Relaxed structures from a DFT study of Ag on Hf's site in HfO2 (P21/c)

They can include metastable forms and reference structures, such as a clean host or a free molecule. Learned potentials proposed many of the starting structures, and made any amorphous part.

A periodic cell (1 Ag, 47 Hf and 96 O atoms, net moment 1 μB), relaxed in HSE06:
144
Lattice="-4.2489 10.3633 -5.2169 4.2489 10.3633 5.2169 11.0918 -5.1816 -5.2374" pbc="T T T"
Hf 7.691 5.423 -8.956
O 6.15 6.53 -7.955
O 6.658 3.86 -7.746
O 6.647 9.037 -7.726
O 8.496 0.879 -7.052
O 8.457 6.056 -7.05
O 3.367 6.065 -7.044
O 8.477 11.232 -7.031
Hf 5.062 4.979 -6.757
Hf 5.071 10.146 -6.749
O -1.133 8.576 -6.383
Hf 7.303 2.386 -6.328
Hf 2.131 7.579 -6.278
Hf 7.289 7.567 -6.314
O 9.032 3.474 -6.087
O 9.015 -1.736 -6.047
O 3.903 3.457 -6.032
O 3.929 8.633 -6.042
O 9.019 8.639 -6.04
O 10.838 -3.923 -5.353
O 5.746 1.255 -5.35
O 0.745 6.309 -5.397
O 10.843 6.449 -5.355
O 10.85 1.255 -5.347
O 5.743 6.436 -5.342
O 5.736 11.618 -5.339
O 10.873 11.608 -5.342
O 0.612 11.695 -5.337
O 1.202 9.224 -5.247
O 6.22 3.925 -5.127
O 6.23 9.11 -5.114
O 8.056 1.737 -4.451
O 2.956 6.909 -4.419
O 8.053 6.9 -4.437
O -2.22 12.141 -4.391
O 2.936 12.072 -4.43
O 8.052 12.08 -4.427
Hf 4.654 2.81 -4.156
Hf 9.773 2.814 -4.16
Hf 9.765 7.993 -4.153
Hf 9.754 -2.373 -4.15
Hf 4.647 7.993 -4.148
Hf -0.467 13.179 -4.136
Hf 4.655 13.169 -4.138
Hf 9.765 13.172 -4.148
Hf 1.768 5.396 -3.758
Hf 1.736 10.558 -3.755
Hf 6.889 0.214 -3.731
Hf 11.973 0.21 -3.699
Hf 6.873 5.402 -3.711
Hf 11.987 5.391 -3.713
Hf 6.87 10.579 -3.702
Hf 11.99 10.569 -3.704
Hf 6.87 15.77 -3.694
Ag -0.751 7.935 -3.486
O -1.592 9.673 -3.548
O 8.607 -0.848 -3.446
O 3.486 4.301 -3.429
O 8.596 4.317 -3.437
O 3.464 9.49 -3.422
O 8.587 9.485 -3.421
O 3.479 14.671 -3.435
O 8.594 14.676 -3.431
O 5.293 16.879 -2.75
O 5.316 1.335 -2.741
O 10.419 1.35 -2.738
O 0.227 6.403 -2.7
O 5.313 6.517 -2.731
O 10.42 6.524 -2.743
O 0.19 11.692 -2.729
O 5.298 11.694 -2.724
O 10.422 11.702 -2.737
O 5.811 -1.327 -2.578
O 0.666 3.821 -2.495
O 5.795 3.848 -2.514
O 10.901 3.852 -2.511
O 0.628 8.99 -2.476
O 5.78 9.032 -2.501
O 10.908 9.04 -2.526
O 0.665 14.2 -2.506
O 5.79 14.203 -2.502
O 2.517 0.874 -1.788
O 7.613 0.88 -1.834
O 12.723 6.042 -1.822
O 2.513 6.052 -1.826
O 7.623 6.063 -1.821
O 2.472 11.198 -1.811
O 7.62 11.235 -1.826
O 2.466 16.358 -1.778
Hf 4.328 -0.151 -1.531
Hf -0.89 4.935 -1.513
Hf 4.224 4.971 -1.54
Hf 9.337 4.971 -1.54
Hf 4.205 10.145 -1.535
Hf -0.912 10.216 -1.514
Hf 9.332 10.15 -1.54
Hf -0.899 15.317 -1.526
Hf 4.232 15.322 -1.518
Hf 1.341 2.375 -1.086
Hf 6.458 2.399 -1.095
Hf 11.547 2.376 -1.098
Hf 1.353 7.519 -1.06
Hf 6.436 7.56 -1.088
Hf 11.547 7.553 -1.108
Hf 1.341 12.733 -1.097
Hf 6.431 12.725 -1.089
Hf 1.296 17.89 -1.111
O 13.276 3.449 -0.822
O 3.042 3.479 -0.804
O 8.168 3.466 -0.816
O 3.038 8.636 -0.801
O 8.141 8.67 -0.786
O 3.058 13.795 -0.811
O 4.867 6.445 -0.118
O 9.981 6.442 -0.133
O 4.869 11.597 -0.111
O 0.227 3.929 0.118
O 5.36 3.943 0.1
O 10.47 3.926 0.102
O 0.237 9.119 0.115
O 5.351 9.102 0.116
O 10.472 9.108 0.07
O 5.365 14.211 0.124
O 0.241 14.287 0.108
O 0.243 19.476 0.094
O 2.071 6.894 0.809
O 7.18 6.898 0.801
O 12.288 6.907 0.78
O 7.209 12.036 0.789
O 2.061 12.077 0.801
O 2.022 17.365 0.82
Hf 3.794 7.985 1.083
Hf 8.912 7.976 1.076
Hf 3.789 13.153 1.087
Hf 6.018 5.387 1.519
Hf 6.002 10.576 1.538
O 2.61 4.328 1.809
O 2.611 9.488 1.804
O 2.613 14.677 1.793
O 7.688 9.438 1.872
O 4.435 6.513 2.501
O 4.443 11.675 2.496
O 4.913 9.01 2.722
Hf 3.347 10.143 3.692

A periodic cell (1 Ag, 47 Hf and 96 O atoms, charge +2, net moment 1 μB), relaxed in HSE06:
144
Lattice="-4.2489 10.3633 -5.2169 4.2489 10.3633 5.2169 11.0918 -5.1816 -5.2374" pbc="T T T"
Ag 7.816 5.296 -8.685
O 6.233 6.462 -8.055
O 6.748 3.867 -7.737
O 6.607 9.024 -7.721
O 8.486 0.851 -7.019
O 3.392 6.072 -7.042
O 8.504 6.067 -7.03
O 8.479 11.228 -7.04
Hf 5.062 4.966 -6.747
Hf 5.061 10.176 -6.744
Hf 7.342 2.356 -6.276
Hf 2.197 7.571 -6.318
Hf 7.281 7.628 -6.301
O 9.049 -1.756 -6.052
O 3.903 3.476 -6.021
O 9.038 3.479 -6.033
O -1.198 8.641 -6.02
O 3.913 8.649 -6.031
O 9.018 8.647 -6.035
O 10.629 -3.761 -5.539
O 5.74 6.458 -5.387
O 10.871 11.682 -5.353
O 5.743 1.255 -5.328
O 10.853 1.263 -5.35
O 0.615 6.449 -5.337
O 10.85 6.442 -5.343
O 0.601 11.619 -5.316
O 5.743 11.625 -5.338
O 6.216 3.927 -5.13
O 1.116 9.104 -5.116
O 6.226 9.109 -5.115
O 8.066 6.88 -4.476
O 8.055 1.724 -4.416
O 2.935 6.889 -4.429
O -2.348 11.995 -4.389
O 2.929 12.084 -4.417
O 8.061 12.096 -4.429
Hf -0.433 7.94 -4.172
Hf 9.766 13.193 -4.163
Hf 9.728 -2.324 -4.129
Hf 4.651 2.8 -4.14
Hf 9.776 2.805 -4.136
Hf 4.644 7.987 -4.137
Hf 9.766 8.004 -4.144
Hf -0.473 13.143 -4.092
Hf 4.653 13.174 -4.141
Hf 6.844 0.22 -3.699
Hf 11.986 0.213 -3.712
Hf 1.773 5.384 -3.703
Hf 6.878 5.393 -3.714
Hf 11.977 5.408 -3.713
Hf 1.763 10.581 -3.707
Hf 6.875 10.591 -3.699
Hf 11.987 10.593 -3.7
Hf 6.873 15.763 -3.71
O 8.571 -0.838 -3.428
O 3.463 4.276 -3.388
O 8.592 4.307 -3.424
O -1.566 9.544 -3.399
O 3.468 9.488 -3.42
O 8.588 9.493 -3.421
O 3.473 14.672 -3.411
O 8.603 14.666 -3.403
O 5.289 1.339 -2.717
O 10.422 1.335 -2.731
O 0.205 6.498 -2.728
O 5.299 6.5 -2.745
O 10.413 6.531 -2.736
O 0.18 11.687 -2.707
O 5.302 11.698 -2.73
O 10.428 11.753 -2.719
O 5.317 16.878 -2.726
O 5.783 -1.327 -2.508
O 0.675 3.832 -2.504
O 5.787 3.848 -2.499
O 10.904 3.849 -2.514
O 0.638 9.012 -2.513
O 5.782 9.027 -2.51
O 10.904 9.05 -2.51
O 0.661 14.197 -2.503
O 5.791 14.215 -2.51
O 2.498 0.876 -1.822
O 7.598 0.882 -1.81
O 2.501 6.021 -1.804
O 12.708 6.041 -1.833
O 7.622 6.067 -1.842
O 2.48 11.218 -1.802
O 7.62 11.246 -1.824
O 2.501 16.421 -1.81
Hf 4.216 -0.21 -1.528
Hf 4.218 4.947 -1.52
Hf -0.874 4.97 -1.526
Hf 9.327 4.965 -1.537
Hf -0.808 10.127 -1.47
Hf 4.216 10.145 -1.53
Hf 9.328 10.155 -1.531
Hf -0.89 15.346 -1.524
Hf 4.23 15.325 -1.539
Hf 1.333 2.375 -1.129
Hf 6.43 2.38 -1.082
Hf 11.553 2.373 -1.101
Hf 1.343 7.53 -1.087
Hf 6.443 7.556 -1.103
Hf 11.529 7.559 -1.1
Hf 1.336 12.747 -1.085
Hf 6.434 12.737 -1.098
Hf 1.363 17.912 -1.107
O 13.315 3.431 -0.838
O 8.145 3.474 -0.802
O 3.047 8.623 -0.82
O 8.154 8.653 -0.809
O 3.045 13.827 -0.814
O 3.012 3.422 -0.747
O 4.879 6.426 -0.131
O 9.983 6.434 -0.126
O 4.87 11.622 -0.125
O 0.232 3.933 0.121
O 5.315 3.904 0.128
O 10.479 3.924 0.096
O 0.265 9.104 0.113
O 5.348 9.102 0.106
O 10.468 9.105 0.097
O 0.228 14.319 0.113
O 5.354 14.297 0.098
O 0.21 19.727 0.168
O 2.08 6.875 0.792
O 7.182 6.892 0.787
O 12.279 6.922 0.798
O 2.059 12.1 0.808
O 7.187 12.073 0.782
O 2.054 17.312 0.82
Hf 3.795 7.969 1.068
Hf 8.895 7.985 1.074
Hf 3.783 13.175 1.071
Hf 6.007 5.388 1.506
Hf 6.015 10.574 1.503
O 2.585 4.267 1.831
O 2.602 9.481 1.776
O 7.719 9.483 1.806
O 2.62 14.699 1.795
O 4.442 6.493 2.481
O 4.438 11.688 2.473
O 4.911 9.005 2.729
Hf 3.321 10.124 3.625

A periodic cell (1 Ag, 47 Hf and 96 O atoms, charge -3), relaxed in HSE06:
144
Lattice="-4.2489 10.3633 -5.2169 4.2489 10.3633 5.2169 11.0918 -5.1816 -5.2374" pbc="T T T"
Hf 7.76 5.405 -8.911
O 6.143 6.536 -7.946
O 6.65 3.842 -7.736
O 6.651 9.038 -7.734
O 8.456 0.836 -7.014
O 3.378 6.052 -7.048
O 8.43 6.067 -6.971
O 8.448 11.234 -7.036
Hf 5.082 4.975 -6.77
Hf 5.076 10.143 -6.757
Hf 7.311 2.37 -6.327
Hf 2.163 7.572 -6.292
Hf 7.286 7.57 -6.311
O -1.207 8.637 -6.328
O 3.972 8.596 -6.064
O 9.026 -1.75 -6.05
O 9.021 3.446 -6.044
O 3.917 3.455 -6.04
O 9.016 8.646 -6.039
O 10.839 -3.908 -5.366
O 0.795 6.277 -5.413
O 10.849 6.439 -5.353
O 10.687 11.603 -5.366
O 5.732 1.254 -5.342
O 10.826 1.272 -5.296
O 5.743 6.431 -5.334
O 1.325 9.241 -5.282
O 5.725 11.613 -5.336
O 0.568 11.658 -5.329
O 6.221 3.927 -5.12
O 6.232 9.124 -5.108
O 8.027 1.738 -4.421
O 2.964 6.921 -4.413
O 8.027 6.935 -4.391
O 2.918 12.068 -4.43
O 8.014 12.115 -4.402
O -2.232 12.177 -4.388
Hf 9.768 -2.376 -4.163
Hf 9.767 7.982 -4.158
Hf 9.787 13.157 -4.167
Hf 4.655 2.813 -4.141
Hf 9.76 2.804 -4.14
Ag -0.449 7.914 -4.075
Hf 4.653 7.994 -4.143
Hf -0.467 13.18 -4.132
Hf 4.629 13.15 -4.143
Hf 6.864 0.211 -3.715
Hf 11.975 0.231 -3.71
Hf 1.759 5.422 -3.694
Hf 6.872 5.398 -3.706
Hf 11.973 5.388 -3.72
Hf 1.706 10.518 -3.711
Hf 6.873 10.585 -3.697
Hf 11.968 10.572 -3.72
Hf 6.874 15.764 -3.696
O 8.601 -0.852 -3.45
O 3.493 4.32 -3.423
O 8.592 4.329 -3.43
O 3.501 9.51 -3.429
O 8.601 9.518 -3.444
O -1.629 9.716 -3.401
O 3.484 14.67 -3.446
O 8.594 14.676 -3.435
O 5.303 16.878 -2.761
O 5.321 1.348 -2.731
O 10.401 1.344 -2.718
O 5.332 6.527 -2.73
O 10.406 6.497 -2.746
O 0.199 11.741 -2.717
O 5.314 11.706 -2.725
O 10.399 11.692 -2.721
O 5.804 -1.353 -2.581
O 0.681 3.799 -2.501
O 5.8 3.847 -2.508
O 10.885 3.844 -2.488
O 0.31 6.368 -2.547
O 5.798 9.033 -2.5
O 10.87 8.99 -2.516
O 0.674 14.226 -2.501
O 5.793 14.204 -2.499
O 0.823 9.166 -2.328
O 2.504 0.886 -1.813
O 7.609 0.854 -1.82
O 7.602 6.025 -1.79
O 12.717 6.041 -1.828
O 2.614 6.125 -1.823
O 7.605 11.21 -1.791
O 2.551 11.284 -1.824
O 2.505 16.362 -1.804
Hf -0.904 10.133 -1.566
Hf 4.243 -0.241 -1.532
Hf -0.873 4.987 -1.525
Hf 4.231 4.974 -1.531
Hf 9.326 4.96 -1.527
Hf 9.336 10.143 -1.54
Hf 4.21 10.151 -1.535
Hf -0.901 15.343 -1.521
Hf 4.238 15.31 -1.521
Hf 1.329 2.373 -1.092
Hf 6.423 2.355 -1.082
Hf 11.542 2.38 -1.085
Hf 1.325 7.567 -1.09
Hf 6.44 7.561 -1.09
Hf 11.559 7.55 -1.11
Hf 1.331 12.73 -1.1
Hf 6.436 12.74 -1.078
Hf 1.396 17.926 -1.07
O 8.183 8.601 -0.856
O 8.159 3.433 -0.83
O 3.042 3.485 -0.813
O 13.246 3.474 -0.817
O 3.076 8.651 -0.785
O 3.051 13.816 -0.797
O 4.89 6.436 -0.108
O 9.991 6.435 -0.136
O 4.883 11.591 -0.109
O 5.364 3.929 0.108
O 10.445 3.925 0.111
O 0.231 3.952 0.107
O 5.384 9.094 0.111
O 10.481 9.112 0.07
O 5.363 14.213 0.135
O 0.242 14.282 0.103
O 0.227 19.49 0.095
O 0.22 9.089 0.166
O 2.076 6.901 0.804
O 7.18 6.925 0.816
O 12.29 6.907 0.788
O 2.064 12.067 0.799
O 7.179 12.112 0.806
O 1.835 17.241 0.765
Hf 3.798 7.993 1.09
Hf 8.909 7.996 1.066
Hf 3.788 13.162 1.097
Hf 6.013 5.398 1.529
Hf 6.024 10.573 1.521
O 7.797 9.588 1.682
O 2.612 4.346 1.795
O 2.588 9.475 1.81
O 2.617 14.674 1.808
O 4.455 6.523 2.498
O 4.425 11.679 2.49
O 4.897 9.046 2.693
Hf 3.36 10.144 3.69

A periodic cell (1 Ag, 47 Hf and 96 O atoms, charge +1), relaxed in HSE06:
144
Lattice="-4.2489 10.3633 -5.2169 4.2489 10.3633 5.2169 11.0918 -5.1816 -5.2374" pbc="T T T"
Ag 7.827 5.29 -8.693
O 6.238 6.451 -8.016
O 6.74 3.867 -7.731
O 6.627 9.01 -7.743
O 8.496 0.898 -7.055
O 3.391 6.076 -7.046
O 8.517 6.075 -7.039
O 8.482 11.235 -7.041
Hf 5.07 10.154 -6.769
Hf 5.065 4.969 -6.746
Hf 7.338 2.359 -6.281
Hf 2.196 7.57 -6.318
Hf 7.275 7.616 -6.313
O 8.966 -1.654 -6.032
O 3.902 3.478 -6.017
O 9.031 3.496 -6.023
O -1.194 8.638 -6.021
O 9.012 8.645 -6.039
O 3.906 8.651 -6.02
O 10.702 -3.753 -5.533
O 10.849 1.273 -5.356
O 5.733 6.457 -5.374
O 5.749 11.625 -5.351
O 5.749 1.253 -5.334
O 0.617 6.445 -5.341
O 10.852 6.442 -5.346
O 0.614 11.614 -5.321
O 10.865 11.666 -5.349
O 6.213 3.928 -5.123
O 1.116 9.1 -5.113
O 6.224 9.104 -5.126
O 8.064 6.87 -4.483
O 8.065 1.712 -4.428
O 2.935 6.88 -4.426
O -2.279 11.979 -4.373
O 2.938 12.076 -4.424
O 8.064 12.093 -4.438
Hf 9.78 -2.389 -4.206
Hf -0.433 7.934 -4.175
Hf 9.773 13.201 -4.162
Hf 4.653 2.792 -4.139
Hf 9.777 2.808 -4.138
Hf 4.642 7.983 -4.136
Hf 9.761 8 -4.148
Hf -0.481 13.141 -4.099
Hf 4.654 13.174 -4.148
Hf 6.871 0.199 -3.702
Hf 11.983 0.213 -3.717
Hf 1.769 5.375 -3.697
Hf 6.872 5.393 -3.708
Hf 11.991 5.411 -3.701
Hf 1.763 10.581 -3.708
Hf 6.872 10.594 -3.714
Hf 11.981 10.598 -3.707
Hf 6.875 15.767 -3.714
O 8.581 -0.876 -3.424
O 3.458 4.265 -3.381
O 8.582 4.3 -3.418
O -1.558 9.531 -3.395
O 3.463 9.48 -3.414
O 8.577 9.487 -3.426
O 3.468 14.671 -3.417
O 8.598 14.662 -3.395
O 5.301 1.33 -2.723
O 10.428 1.334 -2.739
O 0.21 6.5 -2.735
O 5.294 6.498 -2.739
O 10.401 6.534 -2.742
O 0.192 11.685 -2.706
O 5.302 11.697 -2.743
O 10.419 11.75 -2.721
O 5.317 16.877 -2.73
O 5.784 -1.332 -2.506
O 0.654 3.825 -2.506
O 5.782 3.843 -2.495
O 10.901 3.852 -2.514
O 0.644 9.012 -2.508
O 5.779 9.026 -2.512
O 10.89 9.059 -2.516
O 0.66 14.202 -2.5
O 5.787 14.215 -2.513
O 2.495 0.872 -1.823
O 7.613 0.878 -1.82
O 2.498 6.019 -1.798
O 7.62 6.069 -1.84
O 12.695 6.062 -1.835
O 2.488 11.224 -1.807
O 7.618 11.251 -1.837
O 2.498 16.43 -1.816
Hf 4.209 -0.207 -1.531
Hf 4.201 4.925 -1.503
Hf -0.894 4.968 -1.527
Hf 9.33 4.971 -1.539
Hf -0.804 10.127 -1.469
Hf 4.216 10.144 -1.531
Hf 9.319 10.154 -1.534
Hf -0.893 15.343 -1.523
Hf 4.22 15.33 -1.546
Hf 1.267 2.336 -1.105
Hf 6.435 2.373 -1.088
Hf 11.568 2.383 -1.101
Hf 1.343 7.53 -1.085
Hf 6.427 7.549 -1.099
Hf 11.534 7.575 -1.101
Hf 1.335 12.748 -1.087
Hf 6.435 12.739 -1.104
Hf 1.344 17.932 -1.098
O 8.147 3.475 -0.805
O 13.313 3.47 -0.821
O 3.042 8.633 -0.809
O 8.138 8.656 -0.81
O 3.044 13.831 -0.818
O 2.999 3.416 -0.73
O 4.869 6.419 -0.123
O 9.978 6.439 -0.126
O 4.875 11.624 -0.144
O 5.324 3.899 0.127
O 10.477 3.929 0.095
O 0.237 3.956 0.102
O 0.265 9.106 0.116
O 5.342 9.099 0.111
O 10.447 9.105 0.099
O 0.225 14.311 0.111
O 5.354 14.296 0.096
O 0.242 19.633 0.18
O 2.073 6.888 0.8
O 7.179 6.889 0.783
O 12.293 6.9 0.776
O 2.061 12.102 0.8
O 7.194 12.065 0.771
O 2.064 17.296 0.806
Hf 3.779 7.997 1.095
Hf 8.89 7.985 1.072
Hf 3.785 13.177 1.069
Hf 5.997 5.394 1.509
Hf 6.014 10.574 1.502
O 2.59 4.279 1.83
O 2.61 9.507 1.799
O 7.719 9.478 1.808
O 2.606 14.691 1.792
O 4.452 11.68 2.432
O 4.437 6.509 2.489
O 4.91 9.028 2.745
Hf 3.352 10.213 3.698

The perfect supercell (32 Hf and 64 O atoms), relaxed in HSE06:
96
Lattice="1.7293 0 -10.4475 9.3624 0 5.2101 -5.1136 -10.3633 0.0068" pbc="T T T"
O -1.315 -8.644 -9.641
Hf 0.403 -2.375 -9.36
Hf -2.49 -10.148 -8.917
O -0.773 -6.053 -8.636
O 4.341 -0.871 -8.643
O 1.057 -9.029 -7.948
O 1.057 -3.847 -7.948
O 1.537 -6.516 -7.723
O 1.537 -1.334 -7.723
O -1.747 -9.492 -7.029
O 3.367 -4.31 -7.035
Hf 5.084 -5.397 -6.755
Hf 5.084 -0.215 -6.755
Hf -0.029 -5.397 -6.748
Hf 2.191 -7.988 -6.312
Hf 2.191 -2.806 -6.312
Hf 7.305 -2.806 -6.318
O -1.205 -6.901 -6.024
O 3.909 -6.901 -6.031
O 3.909 -1.719 -6.031
O 0.625 -9.107 -5.336
O 5.738 -9.107 -5.343
O 0.625 -3.925 -5.336
O 5.738 -3.925 -5.343
O 1.105 -6.438 -5.111
O 6.218 -6.438 -5.118
O 1.105 -1.257 -5.111
O 6.218 -1.257 -5.118
O -2.179 -8.644 -4.417
O 2.934 -8.644 -4.424
O 2.934 -3.462 -4.424
O 8.048 -3.462 -4.431
Hf -0.462 -7.557 -4.136
Hf 4.652 -7.557 -4.143
Hf -0.462 -2.375 -4.136
Hf 4.652 -2.375 -4.143
Hf -3.355 -10.148 -3.693
Hf 1.759 -10.148 -3.7
Hf 1.759 -4.966 -3.7
Hf 6.872 -4.966 -3.706
O -1.637 -6.053 -3.412
O 3.476 -6.053 -3.419
O 3.476 -0.871 -3.419
O 8.59 -0.871 -3.426
O 0.192 -9.029 -2.724
O 5.306 -9.029 -2.731
O 0.192 -3.847 -2.724
O 5.306 -3.847 -2.731
O 0.672 -6.516 -2.5
O 5.786 -6.516 -2.506
O 0.672 -1.334 -2.5
O 5.786 -1.334 -2.506
O -2.612 -9.492 -1.805
O 2.502 -9.492 -1.812
O 2.502 -4.31 -1.812
O 7.615 -4.31 -1.819
Hf -0.894 -5.397 -1.524
Hf 4.219 -5.397 -1.531
Hf 4.219 -0.215 -1.531
Hf 9.333 -0.215 -1.538
Hf 1.326 -7.988 -1.088
Hf 6.44 -7.988 -1.095
Hf 1.326 -2.806 -1.088
Hf 6.44 -2.806 -1.095
O -2.07 -6.901 -0.8
O 3.044 -6.901 -0.807
O 3.044 -1.719 -0.807
O 8.157 -1.719 -0.814
O -0.24 -9.107 -0.112
O 4.873 -9.107 -0.119
O -0.24 -3.925 -0.112
O 4.873 -3.925 -0.119
O 0.24 -6.438 0.112
O 5.354 -6.438 0.106
O 0.24 -1.257 0.112
O 5.354 -1.257 0.106
O 2.07 -8.644 0.8
O 2.07 -3.462 0.8
O 7.183 -3.462 0.793
Hf -1.326 -7.557 1.088
Hf 3.787 -7.557 1.081
Hf 3.787 -2.375 1.081
Hf 0.894 -10.148 1.524
Hf 0.894 -4.966 1.524
Hf 6.008 -4.966 1.517
O 2.612 -6.053 1.805
O 7.725 -0.871 1.798
O 4.441 -9.029 2.493
O 4.441 -3.847 2.493
O 4.921 -6.516 2.717
O 4.921 -1.334 2.717
O 1.637 -9.492 3.412
O 6.751 -4.31 3.405
Hf 8.468 -0.215 3.686
Hf 5.575 -7.988 4.129
O 7.293 -1.719 4.41
